Relaxed structures from a DFT study of these cases:
- S in place of one Rh atom 0.5 Å below the Si-terminated MnP-type RhSi(011) surface; axes b < a < c
- S in place of one Rh atom 0.8 Å below the Si-terminated MnP-type RhSi(011) surface; axes b < a < c
- S in place of one Rh atom 3.3 Å below the Si-terminated MnP-type RhSi(011) surface; axes b < a < c

They can include metastable forms, forms that only their symmetry keeps from distorting, and reference structures, such as a clean host or a free molecule. Many lattices were held, and may come from another functional. Learned potentials proposed many of the starting structures, and made any amorphous part.

A slab (31 Rh, 1 S and 32 Si atoms), relaxed in rev-vdW-DF2 with the first 20 atoms held:
64
Lattice="9.0261 0 0 -2.1576 8.7645 0 0 0 23.6" pbc="T T F"
Si 0.008 1.305 5.5
Si 6.682 4.062 5.5
Si 3.442 5.688 5.5
Si 1.09 8.444 5.5
Rh -0.078 3.615 6.226
Rh 4.418 3.594 6.226
Rh -1.174 7.976 6.226
Rh 3.356 7.998 6.226
Rh 2.271 1.739 6.491
Rh 6.801 1.761 6.491
Rh 1.209 6.143 6.491
Rh 5.705 6.121 6.491
Si 4.537 1.292 7.217
Si 2.185 4.05 7.217
Si -1.054 5.675 7.217
Si 5.619 8.432 7.217
Si 1.077 0.468 8.293
Si 7.751 3.225 8.293
Si 4.511 4.85 8.293
Si 2.159 7.607 8.293
Rh 5.503 2.735 9.053
Rh 1.023 2.764 9.063
Rh -0.089 7.118 9.06
Rh 4.454 7.148 9.057
Rh 3.347 0.881 9.29
Rh 7.892 0.923 9.277
Rh 2.303 5.303 9.275
Rh 6.781 5.265 9.276
Si 5.632 0.445 10
Si 3.268 3.191 10.008
Si 0.038 4.824 9.991
Si 6.697 7.577 10.006
Si -0.184 2.366 11.101
Si 5.593 4.016 11.092
Si 3.24 6.757 11.104
Si -0.003 8.398 11.1
Rh 6.576 1.921 11.807
Rh 0.965 6.288 11.804
Rh 5.504 6.314 11.848
Rh 2.063 1.934 11.873
Rh 4.415 0.057 12.03
Rh 8.95 0.077 12.045
Rh 3.368 4.446 12.044
Rh 7.856 4.435 12.017
Si 4.383 2.392 12.816
Si 1.078 3.992 12.79
Si -1.259 6.743 12.792
Si 4.537 8.389 12.779
Si 6.78 3.143 13.95
Si 1.143 7.515 13.924
Si 0.907 1.448 14.001
Si 4.377 5.671 13.975
Rh 3.269 1.096 14.438
Rh 2.122 5.331 14.508
Rh 6.701 5.422 14.534
Rh 7.686 0.954 14.619
Rh 3.379 7.928 14.744
Rh -0.01 3.539 14.847
Rh -1.101 7.933 14.825
Si 5.43 1.542 15.22
Si 2.374 3.188 15.307
Si 5.635 7.439 15.302
Si -0.076 5.868 15.376
S 3.708 2.099 16.682

A slab (31 Rh, 1 S and 32 Si atoms), relaxed in rev-vdW-DF2 with the first 20 atoms held:
64
Lattice="9.0261 0 0 -2.1576 8.7645 0 0 0 23.6" pbc="T T F"
Si 0.008 1.305 5.5
Si 6.682 4.062 5.5
Si 3.442 5.688 5.5
Si 1.09 8.444 5.5
Rh -0.078 3.615 6.226
Rh 4.418 3.594 6.226
Rh -1.174 7.976 6.226
Rh 3.356 7.998 6.226
Rh 2.271 1.739 6.491
Rh 6.801 1.761 6.491
Rh 1.209 6.143 6.491
Rh 5.705 6.121 6.491
Si 4.537 1.292 7.217
Si 2.185 4.05 7.217
Si -1.054 5.675 7.217
Si 5.619 8.432 7.217
Si 1.077 0.468 8.293
Si 7.751 3.225 8.293
Si 4.511 4.85 8.293
Si 2.159 7.607 8.293
Rh 4.452 7.153 9.038
Rh 5.503 2.729 9.057
Rh 1.02 2.764 9.065
Rh -0.087 7.12 9.066
Rh 3.351 0.874 9.294
Rh 7.896 0.924 9.288
Rh 2.304 5.303 9.277
Rh 6.776 5.269 9.26
Si 5.641 0.436 9.986
Si 3.26 3.192 10.013
Si 0.049 4.831 9.976
Si 6.697 7.576 10.019
Si -0.188 2.369 11.113
Si 5.577 4 11.094
Si 3.25 6.729 11.096
Si -0.002 8.37 11.125
Rh 0.967 6.259 11.842
Rh 5.508 6.297 11.839
Rh 2.052 1.916 11.857
Rh 6.564 1.921 11.872
Rh 4.437 0.013 12.001
Rh 7.801 4.472 11.964
Rh 8.961 0.063 12.068
Rh 3.377 4.419 12.075
Si 4.327 2.317 12.705
Si -1.268 6.723 12.832
Si 4.548 8.368 12.802
Si 1.056 3.96 12.886
Si 7.291 3.169 13.87
Si 4.406 5.822 13.923
Si 1.206 7.516 13.977
Si 1.032 1.428 14.061
Rh 3.407 1.124 14.469
Rh 2.172 5.345 14.512
Rh 7.729 0.963 14.62
Rh 6.65 5.294 14.797
Rh -1.073 7.883 14.849
Rh 3.452 7.933 14.821
Rh 0.215 3.436 15.045
Si 3.186 3.373 15.169
Si 5.538 1.588 15.336
Si -0.018 5.801 15.391
Si 5.687 7.452 15.396
S 5.307 3.729 16.1

A slab (31 Rh, 1 S and 32 Si atoms), relaxed in rev-vdW-DF2 with the first 20 atoms held:
64
Lattice="9.0261 0 0 -2.1576 8.7645 0 0 0 23.6" pbc="T T F"
Si 0.008 1.305 5.5
Si 6.682 4.062 5.5
Si 3.442 5.688 5.5
Si 1.09 8.444 5.5
Rh -0.078 3.615 6.226
Rh 4.418 3.594 6.226
Rh -1.174 7.976 6.226
Rh 3.356 7.998 6.226
Rh 2.271 1.739 6.491
Rh 6.801 1.761 6.491
Rh 1.209 6.143 6.491
Rh 5.705 6.121 6.491
Si 4.537 1.292 7.217
Si 2.185 4.05 7.217
Si -1.054 5.675 7.217
Si 5.619 8.432 7.217
Si 1.077 0.468 8.293
Si 7.751 3.225 8.293
Si 4.511 4.85 8.293
Si 2.159 7.607 8.293
Rh -0.091 7.117 9.048
Rh 5.499 2.739 9.061
Rh 1.019 2.767 9.062
Rh 4.454 7.149 9.055
Rh 3.349 0.88 9.277
Rh 7.902 0.92 9.283
Rh 2.307 5.298 9.285
Rh 6.783 5.26 9.281
Si 5.639 0.446 9.982
Si 3.265 3.195 10.02
Si 0.038 4.823 9.989
Si 6.704 7.573 10.007
Si -0.183 2.368 11.119
Si 5.597 4 11.114
Si 3.253 6.746 11.104
Si -0.008 8.394 11.093
Rh 2.082 1.937 11.828
Rh 6.568 1.901 11.833
Rh 0.988 6.292 11.811
Rh 5.516 6.31 11.827
Rh 4.427 0.053 12.003
Rh 7.85 4.427 12.021
Rh 8.962 0.068 12.052
Rh 3.351 4.482 12.106
Si 4.341 2.346 12.777
Si 1.1 4.038 12.787
Si -1.259 6.71 12.784
Si 4.512 8.344 12.81
Si 1.238 7.545 13.867
Si 0.941 1.387 13.993
Si 6.795 3.103 13.956
Si 4.374 5.792 13.963
Rh 7.675 0.875 14.563
Rh 3.308 1.067 14.559
Rh 6.73 5.415 14.591
Rh -0.012 3.555 14.761
Rh 4.508 3.574 14.778
Rh -0.998 7.871 14.779
Rh 3.385 7.823 14.969
Si 2.247 3.195 15.194
Si 5.506 1.451 15.378
Si 0.059 5.796 15.431
Si 5.734 7.404 15.356
S 2.089 6.212 16.163

A slab (31 Rh, 1 S and 32 Si atoms), relaxed in rev-vdW-DF2 with the first 20 atoms held:
64
Lattice="9.0261 0 0 -2.1576 8.7645 0 0 0 23.6" pbc="T T F"
Si 0.008 1.305 5.5
Si 6.682 4.062 5.5
Si 3.442 5.688 5.5
Si 1.09 8.444 5.5
Rh -0.078 3.615 6.226
Rh 4.418 3.594 6.226
Rh -1.174 7.976 6.226
Rh 3.356 7.998 6.226
Rh 2.271 1.739 6.491
Rh 6.801 1.761 6.491
Rh 1.209 6.143 6.491
Rh 5.705 6.121 6.491
Si 4.537 1.292 7.217
Si 2.185 4.05 7.217
Si -1.054 5.675 7.217
Si 5.619 8.432 7.217
Si 1.077 0.468 8.293
Si 7.751 3.225 8.293
Si 4.511 4.85 8.293
Si 2.159 7.607 8.293
Rh -0.096 7.122 9.042
Rh 5.501 2.742 9.06
Rh 1.021 2.767 9.051
Rh 4.458 7.145 9.064
Rh 3.348 0.882 9.268
Rh 7.895 0.921 9.268
Rh 2.31 5.301 9.289
Rh 6.787 5.263 9.297
Si 5.634 0.438 9.98
Si 3.269 3.196 10.004
Si 0.045 4.828 9.983
Si 6.699 7.583 10.027
Si -0.178 2.361 11.098
Si 5.601 4.019 11.111
Si 3.257 6.753 11.115
Si 0.005 8.385 11.092
Rh 2.087 1.928 11.803
Rh 6.576 1.904 11.794
Rh 0.984 6.298 11.813
Rh 5.509 6.32 11.865
Rh 4.427 0.056 12.005
Rh 7.871 4.432 12.022
Rh 8.981 0.069 12.08
Rh 3.354 4.474 12.093
Si 4.34 2.332 12.749
Si 1.113 4.017 12.763
Si -1.233 6.723 12.787
Si 4.53 8.389 12.815
Si 6.813 3.108 13.902
Si 1.278 7.483 13.924
Si 0.969 1.459 13.98
Si 4.215 5.835 14.013
Rh 6.672 5.443 14.538
Rh 7.751 0.931 14.601
Rh 3.285 1.063 14.568
Rh 4.494 3.596 14.711
Rh -0.033 3.656 14.767
Rh -0.99 7.9 14.815
Rh 3.405 7.928 14.843
Si 2.272 3.24 15.24
Si 5.516 1.504 15.335
Si 5.688 7.443 15.307
Si -0.271 5.837 15.569
S 1.114 4.591 16.766

A slab (31 Rh, 1 S and 32 Si atoms), relaxed in rev-vdW-DF2 with the first 20 atoms held:
64
Lattice="9.0261 0 0 -2.1576 8.7645 0 0 0 23.6" pbc="T T F"
Si 0.008 1.305 5.5
Si 6.682 4.062 5.5
Si 3.442 5.688 5.5
Si 1.09 8.444 5.5
Rh -0.078 3.615 6.226
Rh 4.418 3.594 6.226
Rh -1.174 7.976 6.226
Rh 3.356 7.998 6.226
Rh 2.271 1.739 6.491
Rh 6.801 1.761 6.491
Rh 1.209 6.143 6.491
Rh 5.705 6.121 6.491
Si 4.537 1.292 7.217
Si 2.185 4.05 7.217
Si -1.054 5.675 7.217
Si 5.619 8.432 7.217
Si 1.077 0.468 8.293
Si 7.751 3.225 8.293
Si 4.511 4.85 8.293
Si 2.159 7.607 8.293
Rh 5.502 2.742 9.057
Rh 1.014 2.765 9.078
Rh -0.075 7.102 9.06
Rh 4.455 7.146 9.063
Rh 3.301 0.904 9.224
Rh 7.916 0.915 9.309
Rh 2.302 5.286 9.27
Rh 6.781 5.26 9.299
Si 5.627 0.465 9.851
Si 3.28 3.18 10.042
Si 0.043 4.815 10.033
Si 6.73 7.569 10.049
Si -0.131 2.339 11.148
Si 5.665 3.948 11.14
Si 3.349 6.582 11.087
Si 0.082 8.35 11.103
Rh 1.07 6.263 11.846
Rh 2.169 1.885 11.869
Rh 5.586 6.257 11.913
S 5.056 0.111 11.969
Rh 6.628 1.909 11.952
Rh 0.017 0.048 12.093
Rh 3.412 4.41 12.102
Rh 7.939 4.392 12.088
Si -1.126 6.698 12.842
Si 1.16 3.965 12.898
Si 4.4 2.428 12.989
Si 4.767 8.226 13.038
Si 1.101 1.349 14.032
Si 1.374 7.407 14.039
Si 6.958 3.036 14.084
Si 4.535 5.68 14.08
Rh 7.879 0.837 14.737
Rh 3.445 0.971 14.69
Rh 2.278 5.229 14.705
Rh 6.883 5.354 14.671
Rh -0.899 7.852 14.878
Rh 0.149 3.428 14.957
Rh 4.703 3.459 15.047
Rh 3.586 7.77 15.023
Si 5.675 1.336 15.448
Si 2.419 2.982 15.448
Si 0.078 5.758 15.421
Si 5.884 7.342 15.497

A slab (31 Rh, 1 S and 32 Si atoms), relaxed in rev-vdW-DF2 with the first 20 atoms held:
64
Lattice="9.0261 0 0 -2.1576 8.7645 0 0 0 23.6" pbc="T T F"
Si 0.008 1.305 5.5
Si 6.682 4.062 5.5
Si 3.442 5.688 5.5
Si 1.09 8.444 5.5
Rh -0.078 3.615 6.226
Rh 4.418 3.594 6.226
Rh -1.174 7.976 6.226
Rh 3.356 7.998 6.226
Rh 2.271 1.739 6.491
Rh 6.801 1.761 6.491
Rh 1.209 6.143 6.491
Rh 5.705 6.121 6.491
Si 4.537 1.292 7.217
Si 2.185 4.05 7.217
Si -1.054 5.675 7.217
Si 5.619 8.432 7.217
Si 1.077 0.468 8.293
Si 7.751 3.225 8.293
Si 4.511 4.85 8.293
Si 2.159 7.607 8.293
Rh -0.087 7.105 9.03
Rh 4.443 7.155 8.963
Rh 5.505 2.737 9.094
Rh 1.016 2.774 9.063
Rh 3.312 0.904 9.227
Rh 7.913 0.905 9.31
Rh 2.293 5.306 9.258
Rh 6.783 5.256 9.309
Si 5.612 0.448 10.017
Si 0.062 4.835 10.05
Si 3.286 3.196 10.086
Si 6.685 7.543 10.056
Si 3.58 6.383 11.002
Si -0.088 2.334 11.147
Si 0.009 8.335 11.052
Si 5.743 3.905 11.186
Rh 2.206 1.849 11.88
Rh 6.694 1.828 11.93
Rh 1.161 6.341 11.935
S 2.625 8.243 11.943
Rh 5.704 6.186 12.022
Rh 0.03 0.021 12.088
Rh -0.981 4.406 12.125
Rh 3.5 4.344 12.223
Si 4.466 2.233 12.917
Si 1.221 3.929 12.926
Si -1.063 6.726 12.904
Si 4.7 8.239 12.961
Si 1.125 1.305 14.033
Si 6.989 3.027 14.047
Si 4.544 5.675 14.125
Si 1.368 7.353 14.241
Rh 7.889 0.813 14.672
Rh 3.465 0.925 14.716
Rh 6.903 5.332 14.688
Rh 2.287 5.197 14.76
Rh 0.169 3.386 14.97
Rh 4.711 3.421 14.957
Rh -0.884 7.832 14.967
Rh 3.62 7.752 15.045
Si 5.706 1.33 15.409
Si 2.445 2.933 15.444
Si 0.064 5.684 15.51
Si 5.894 7.335 15.486
